Relaxed structures: SiP2

In SiP2, one P atom in 32 (site 1 of 4) was replaced by O, Ge or Se. All runs used one cell of 48 atoms, in which the atoms and the lattice relaxed.

SiP2 (Pnma), relaxed in r2SCAN+D3(BJ):
{"group": "Pnma", "cell": {"a": 10.114, "b": 3.434, "c": 14.028}, "sites": [["P", "4c", 0.0069, 0.25, 0.8849], ["P", "4c", 0.0903, 0.25, 0.6121], ["P", "4c", 0.2039, 0.25, 0.3043], ["P", "4c", 0.2062, 0.75, 0.5505], ["Si", "4c", 0.1229, 0.25, 0.1549], ["Si", "4c", 0.1612, 0.25, 0.7695]]}

SiP2 (Pnma), relaxed in rVV10:
{"group": "Pnma", "cell": {"a": 10.22, "b": 3.483, "c": 14.201}, "sites": [["P", "4c", 0.0079, 0.75, 0.8861], ["P", "4c", 0.0884, 0.75, 0.6124], ["P", "4c", 0.2027, 0.75, 0.3037], ["P", "4c", 0.2053, 0.25, 0.5497], ["Si", "4c", 0.1224, 0.75, 0.1538], ["Si", "4c", 0.1617, 0.75, 0.7697]]}

SiP2 (Pnma), relaxed in r2SCAN+rVV10:
{"group": "Pnma", "cell": {"a": 10.16, "b": 3.44, "c": 14.123}, "sites": [["P", "4c", 0.0061, 0.75, 0.884], ["P", "4c", 0.0906, 0.75, 0.6124], ["P", "4c", 0.205, 0.75, 0.3041], ["P", "4c", 0.2066, 0.25, 0.5514], ["Si", "4c", 0.1234, 0.75, 0.1557], ["Si", "4c", 0.1605, 0.75, 0.7692]]}

O substituting for P (site 1 of 4) in SiP2 (Pnma), 1 in 32, relaxed in r2SCAN+D3(BJ):
48
Lattice="0 -6.8308 0 10.0174 0 0.0655 0.0913 3.4154 13.9404" pbc="T T T"
P 7.07 -4.268 0.778
P 7.07 -0.855 0.778
P 0.062 -5.977 1.632
P 5.844 -5.977 1.577
P 5.891 -2.562 1.623
P 0.011 -2.562 1.759
Si 8.737 -4.313 2.313
Si 8.737 -0.811 2.313
P 3.012 -4.274 2.717
P 3.012 -0.85 2.717
Si 1.632 -5.977 3.235
Si 1.673 -2.562 3.277
Si 6.612 -2.562 3.812
Si 6.403 0.854 3.805
P 7.832 -4.344 4.382
P 7.832 -0.779 4.382
Si 3.9 -4.345 4.776
Si 3.9 -0.778 4.776
O 4.846 0.854 4.755
P 5.1 -2.562 5.431
P 1.091 -2.562 5.498
P 0.95 0.854 5.45
P 2.231 -4.345 6.308
P 2.231 -0.778 6.308
P 8.081 -2.562 7.704
P 8.066 0.854 7.717
P 5.037 -4.279 8.561
P 9.237 -4.271 8.591
P 9.237 -0.852 8.591
P 5.037 -0.844 8.561
Si 6.337 -2.562 9.141
Si 6.34 0.854 9.171
P 2.112 -2.562 9.705
P 2.106 0.854 9.71
Si 3.48 -4.271 10.186
Si 3.48 -0.852 10.186
Si 8.49 -0.854 10.792
Si 8.49 2.562 10.792
P 7.11 -2.562 11.252
P 7.119 0.854 11.275
Si 1.312 -2.562 11.807
Si 1.31 0.854 11.812
P 4.214 -0.853 12.389
P 10.016 -0.855 12.442
P 4.214 2.56 12.389
P 10.016 2.563 12.442
P 3.045 -2.562 13.26
P 3.044 0.854 13.265

O substituting for P (site 1 of 4) in SiP2 (Pnma), 1 in 32, relaxed in rVV10:
48
Lattice="0 -6.932 0 10.1511 0 0.0595 0.083 3.466 14.1023" pbc="T T T"
P 7.164 -4.33 0.77
P 7.164 -0.869 0.77
P 0.07 -6.066 1.642
P 5.919 -6.066 1.595
P 5.961 -2.6 1.641
P 0.025 -2.6 1.748
Si 8.864 -4.37 2.316
Si 8.864 -0.829 2.316
P 3.054 -4.333 2.759
P 3.054 -0.866 2.759
Si 1.658 -6.066 3.271
Si 1.689 -2.6 3.31
Si 6.708 -2.6 3.862
Si 6.509 0.867 3.852
P 7.96 -4.402 4.421
P 7.96 -0.797 4.421
O 4.928 0.867 4.818
Si 3.948 -4.404 4.853
Si 3.948 -0.795 4.853
P 5.179 -2.6 5.511
P 0.951 0.867 5.513
P 1.068 -2.6 5.555
P 2.244 -4.402 6.394
P 2.244 -0.797 6.394
P 8.181 -2.6 7.775
P 8.164 0.867 7.787
P 5.085 -4.342 8.645
P 5.085 -0.857 8.645
P 9.36 -4.335 8.683
P 9.36 -0.864 8.683
Si 6.406 -2.6 9.227
Si 6.408 0.867 9.256
P 2.123 -2.6 9.823
P 2.119 0.866 9.828
Si 3.513 -4.334 10.299
Si 3.513 -0.865 10.299
Si 8.589 -0.866 10.911
Si 8.589 2.599 10.911
P 7.19 -2.6 11.369
P 7.198 0.867 11.391
Si 1.316 -2.6 11.956
Si 1.314 0.866 11.961
P 4.273 -0.865 12.53
P 4.273 2.598 12.53
P 10.133 -0.868 12.588
P 10.133 2.601 12.588
P 3.08 -2.6 13.423
P 3.079 0.867 13.428

O substituting for P (site 1 of 4) in SiP2 (Pnma), 1 in 32, relaxed in r2SCAN+rVV10:
48
Lattice="0 -6.8442 0 10.0647 0 0.0665 0.0925 3.4221 14.0266" pbc="T T T"
P 7.109 -4.277 0.792
P 7.109 -0.856 0.792
P 5.874 -5.989 1.588
P 5.922 -2.567 1.632
P 0.055 -5.989 1.655
P 10.068 -2.567 1.85
Si 8.774 -4.321 2.336
Si 8.774 -0.812 2.336
P 3.014 -4.282 2.737
P 3.014 -0.851 2.737
Si 1.632 -5.989 3.26
Si 1.673 -2.567 3.302
Si 6.635 -2.567 3.829
Si 6.425 0.856 3.822
P 7.855 -4.353 4.404
P 7.855 -0.78 4.404
Si 3.915 -4.355 4.795
Si 3.915 -0.778 4.795
O 4.863 0.856 4.768
P 5.119 -2.567 5.45
P 1.101 -2.567 5.531
P 0.959 0.856 5.484
P 2.25 -4.354 6.337
P 2.25 -0.779 6.337
P 8.115 -2.567 7.762
P 8.099 0.856 7.776
P 5.068 -4.287 8.629
P 9.278 -4.28 8.646
P 9.278 -0.854 8.646
P 5.068 -0.847 8.629
Si 6.372 -2.567 9.208
Si 6.374 0.856 9.237
P 2.134 -2.567 9.769
P 2.13 0.856 9.775
Si 3.505 -4.279 10.255
Si 3.505 -0.854 10.255
Si 8.538 -0.856 10.855
Si 8.538 2.567 10.855
P 7.156 -2.567 11.32
P 7.165 0.856 11.342
Si 1.323 -2.567 11.872
Si 1.321 0.856 11.877
P 4.232 -0.854 12.467
P 10.07 -0.857 12.507
P 4.232 2.565 12.467
P 10.07 2.568 12.507
P 3.054 -2.567 13.334
P 3.053 0.856 13.338

Ge substituting for P (site 1 of 4) in SiP2 (Pnma), 1 in 32, spin-polarized, relaxed in r2SCAN+D3(BJ):
48
Lattice="0 -6.9024 0 10.1548 0 -0.0291 -0.0412 3.4512 13.9323" pbc="T T T"
P 7.176 -4.312 0.685
P 7.176 -0.865 0.685
P 0.09 -2.588 1.545
P 0.077 -6.04 1.611
P 6.039 -6.04 1.582
P 6.011 -2.588 1.557
Si 8.935 -4.296 2.114
Si 8.935 -0.881 2.114
P 2.983 -4.302 2.764
P 2.983 -0.875 2.764
Si 1.639 -6.04 3.236
Si 1.594 -2.588 3.216
Si 6.727 -2.588 3.769
Si 6.849 0.863 3.769
P 8.156 -4.279 4.219
P 8.156 -0.898 4.219
Si 3.771 -4.252 4.879
Si 3.771 -0.925 4.879
P 0.81 -2.588 5.408
P 5.138 -2.588 5.387
P 0.901 0.863 5.428
Ge 5.145 0.863 5.384
P 2.012 -4.275 6.297
P 2.012 -0.902 6.297
P 8.014 -2.588 7.608
P 7.999 0.863 7.622
P 4.981 -4.324 8.533
P 9.179 -4.314 8.474
P 4.981 -0.853 8.533
P 9.179 -0.862 8.474
Si 6.289 -2.588 9.076
Si 6.292 0.863 9.109
P 2.034 -2.588 9.648
P 2.032 0.863 9.647
Si 3.393 -4.315 10.135
Si 3.393 -0.862 10.135
Si 8.476 -0.865 10.683
Si 8.476 2.59 10.683
P 7.113 -2.588 11.173
P 7.125 0.863 11.195
Si 1.219 -2.588 11.747
Si 1.213 0.863 11.745
P 4.114 -0.862 12.339
P 10.064 -0.866 12.277
P 4.114 2.587 12.339
P 10.064 2.591 12.277
P 2.951 -2.588 13.211
P 2.948 0.863 13.208

Ge substituting for P (site 1 of 4) in SiP2 (Pnma), 1 in 32, spin-polarized, relaxed in rVV10:
48
Lattice="0 -7.0046 0 10.2465 0 -0.0257 -0.0364 3.5023 14.099" pbc="T T T"
P 7.229 -4.376 0.683
P 7.229 -0.877 0.683
P 0.106 -2.627 1.546
P 0.095 -6.129 1.606
P 6.071 -6.129 1.607
P 6.044 -2.627 1.581
Si 9.024 -4.361 2.122
Si 9.024 -0.892 2.122
P 3.036 -4.369 2.806
P 3.036 -0.885 2.806
Si 1.627 -2.627 3.247
Si 1.665 -6.129 3.267
Si 6.796 -2.627 3.82
Si 6.904 0.876 3.826
P 8.243 -4.347 4.258
P 8.243 -0.907 4.258
Si 3.819 -4.326 4.959
Si 3.819 -0.927 4.959
P 0.802 -2.627 5.461
P 5.19 -2.627 5.465
P 0.888 0.876 5.483
Ge 5.224 0.876 5.536
P 2.022 -4.339 6.379
P 2.022 -0.914 6.379
P 8.102 -2.627 7.688
P 8.086 0.876 7.702
P 5.016 -4.389 8.617
P 9.288 -4.377 8.583
P 5.016 -0.864 8.617
P 9.288 -0.876 8.583
Si 6.343 -2.627 9.166
Si 6.347 0.876 9.2
P 2.035 -2.627 9.774
P 2.033 0.876 9.773
Si 3.416 -4.379 10.253
Si 3.416 -0.875 10.253
Si 8.55 -0.878 10.816
Si 8.55 2.63 10.816
P 7.162 -2.627 11.3
P 7.177 0.876 11.321
Si 1.225 -2.627 11.91
Si 1.218 0.876 11.908
P 10.141 -0.879 12.45
P 10.141 2.63 12.45
P 4.176 -0.874 12.481
P 4.176 2.626 12.481
P 2.993 -2.627 13.382
P 2.99 0.876 13.378

Ge substituting for P (site 1 of 4) in SiP2 (Pnma), 1 in 32, spin-polarized, relaxed in r2SCAN+rVV10:
48
Lattice="0 -6.916 0 10.1971 0 -0.0328 -0.0462 3.458 14.0058" pbc="T T T"
P 7.211 -4.321 0.696
P 7.211 -0.866 0.696
P 0.073 -6.051 1.632
P 6.066 -6.051 1.589
P 0.085 -2.593 1.566
P 6.039 -2.593 1.565
Si 8.969 -4.304 2.132
Si 8.969 -0.883 2.132
P 2.988 -4.31 2.783
P 2.988 -0.877 2.783
Si 1.597 -2.593 3.238
Si 1.641 -6.051 3.258
Si 6.749 -2.593 3.785
Si 6.87 0.864 3.783
P 8.179 -4.288 4.238
P 8.179 -0.899 4.238
Si 3.785 -4.259 4.899
Si 3.785 -0.928 4.899
P 0.818 -2.593 5.438
P 5.156 -2.593 5.406
Ge 5.162 0.864 5.396
P 0.91 0.864 5.458
P 2.027 -4.284 6.325
P 2.027 -0.903 6.325
P 8.037 -2.593 7.651
P 8.02 0.864 7.665
P 9.208 -4.323 8.514
P 9.208 -0.864 8.514
P 5 -4.333 8.583
P 5 -0.854 8.583
Si 6.312 -2.593 9.126
Si 6.315 0.864 9.159
P 2.047 -2.593 9.699
P 2.045 0.864 9.698
Si 3.408 -4.323 10.189
Si 3.408 -0.864 10.189
Si 8.512 -0.866 10.73
Si 8.512 2.595 10.73
P 7.146 -2.593 11.224
P 7.159 0.864 11.246
Si 1.222 -2.593 11.799
Si 1.216 0.864 11.798
P 10.105 -0.867 12.326
P 10.105 2.596 12.326
P 4.124 -0.863 12.401
P 4.124 2.592 12.401
P 2.954 -2.593 13.271
P 2.951 0.864 13.267

Se substituting for P (site 1 of 4) in SiP2 (Pnma), 1 in 32, relaxed in r2SCAN+D3(BJ):
48
Lattice="0 -6.9417 0 10.051 0 0.0085 0.0119 3.4709 14.0043" pbc="T T T"
P 7.081 -4.328 0.714
P 7.081 -0.878 0.714
P 5.932 -6.074 1.546
P 0.074 -6.074 1.615
P 0.067 -2.603 1.606
P 5.931 -2.603 1.558
Si 8.82 -4.339 2.161
Si 8.82 -0.868 2.161
P 2.966 -4.34 2.74
P 2.966 -0.866 2.74
Si 1.614 -6.074 3.248
Si 1.613 -2.603 3.235
Si 6.639 -2.603 3.745
Si 6.739 0.868 3.674
P 7.995 -4.328 4.265
P 7.995 -0.878 4.265
Si 3.697 -4.227 4.843
Si 3.697 -0.979 4.843
P 0.892 -2.603 5.435
P 5.108 -2.603 5.406
P 0.904 0.868 5.439
Se 5.07 0.868 5.384
P 2.009 -4.338 6.317
P 2.009 -0.868 6.317
P 8.017 -2.603 7.718
P 8.012 0.868 7.727
P 4.99 -4.342 8.627
P 9.167 -4.338 8.585
P 4.99 -0.865 8.627
P 9.167 -0.868 8.585
Si 6.29 -2.603 9.177
Si 6.29 0.868 9.193
P 2.068 -2.603 9.749
P 2.067 0.868 9.748
Si 3.418 -4.339 10.235
Si 3.418 -0.867 10.235
Si 8.45 -0.868 10.791
Si 8.45 2.604 10.791
P 7.096 -2.603 11.275
P 7.102 0.868 11.286
Si 1.259 -2.603 11.848
Si 1.257 0.868 11.847
P 4.144 -0.867 12.435
P 10.009 -0.869 12.41
P 4.144 2.602 12.435
P 10.009 2.604 12.41
P 2.991 -2.603 13.303
P 2.989 0.868 13.303

Se substituting for P (site 1 of 4) in SiP2 (Pnma), 1 in 32, relaxed in rVV10:
48
Lattice="0 -7.0451 0 10.1763 0 0.0055 0.0076 3.5226 14.1698" pbc="T T T"
P 7.168 -4.387 0.705
P 7.168 -0.897 0.705
P 0.082 -6.164 1.616
P 6.006 -6.164 1.563
P 0.084 -2.642 1.603
P 5.992 -2.642 1.572
Si 8.938 -4.399 2.165
Si 8.938 -0.885 2.165
P 3.018 -4.408 2.778
P 3.018 -0.876 2.778
Si 1.638 -6.164 3.281
Si 1.643 -2.642 3.265
Si 6.84 0.881 3.713
Si 6.725 -2.642 3.787
P 8.113 -4.389 4.304
P 8.113 -0.895 4.304
Si 3.743 -4.295 4.919
Si 3.743 -0.989 4.919
P 0.893 -2.642 5.491
P 5.174 -2.642 5.482
P 0.896 0.881 5.499
Se 5.155 0.881 5.483
P 2.023 -4.403 6.405
P 2.023 -0.881 6.405
P 8.112 -2.642 7.798
P 8.107 0.881 7.807
P 5.036 -4.407 8.715
P 9.288 -4.402 8.688
P 5.036 -0.877 8.715
P 9.288 -0.881 8.688
Si 6.355 -2.642 9.272
Si 6.356 0.881 9.289
P 2.078 -2.642 9.87
P 2.078 0.881 9.868
Si 3.45 -4.404 10.354
Si 3.45 -0.88 10.354
Si 8.544 -0.881 10.921
Si 8.544 2.643 10.921
P 7.168 -2.642 11.401
P 7.174 0.881 11.414
Si 1.263 -2.642 12
Si 1.261 0.881 11.998
P 4.203 -0.88 12.579
P 10.119 -0.882 12.567
P 4.203 2.641 12.579
P 10.119 2.643 12.567
P 3.026 -2.642 13.469
P 3.023 0.881 13.469

Se substituting for P (site 1 of 4) in SiP2 (Pnma), 1 in 32, relaxed in r2SCAN+rVV10:
48
Lattice="0 -6.9558 0 10.0947 0 0.0066 0.0092 3.4779 14.0866" pbc="T T T"
P 7.121 -4.336 0.725
P 7.121 -0.88 0.725
P 0.073 -6.086 1.636
P 5.964 -6.086 1.553
P 0.066 -2.608 1.628
P 5.963 -2.608 1.564
Si 8.859 -4.348 2.181
Si 8.859 -0.869 2.181
P 2.974 -4.349 2.761
P 2.974 -0.868 2.761
Si 1.62 -6.086 3.271
Si 1.618 -2.608 3.259
Si 6.764 0.869 3.688
Si 6.663 -2.608 3.759
P 8.021 -4.337 4.284
P 8.021 -0.879 4.284
Si 3.713 -4.235 4.865
Si 3.713 -0.981 4.865
P 5.13 -2.608 5.426
Se 5.091 0.869 5.405
P 0.9 -2.608 5.465
P 0.914 0.869 5.468
P 2.025 -4.346 6.345
P 2.025 -0.871 6.345
P 8.041 -2.608 7.772
P 8.036 0.869 7.78
P 9.198 -4.347 8.636
P 9.198 -0.87 8.636
P 5.01 -4.35 8.687
P 5.01 -0.866 8.687
Si 6.314 -2.608 9.238
Si 6.314 0.869 9.253
P 2.081 -2.608 9.809
P 2.08 0.869 9.808
Si 3.433 -4.348 10.299
Si 3.433 -0.869 10.299
Si 8.486 -0.87 10.849
Si 8.486 2.609 10.849
P 7.13 -2.608 11.336
P 7.136 0.869 11.347
Si 1.262 -2.608 11.908
Si 1.259 0.869 11.907
P 4.153 -0.868 12.506
P 10.052 -0.87 12.47
P 4.153 2.607 12.506
P 10.052 2.609 12.47
P 2.993 -2.608 13.371
P 2.991 0.869 13.371
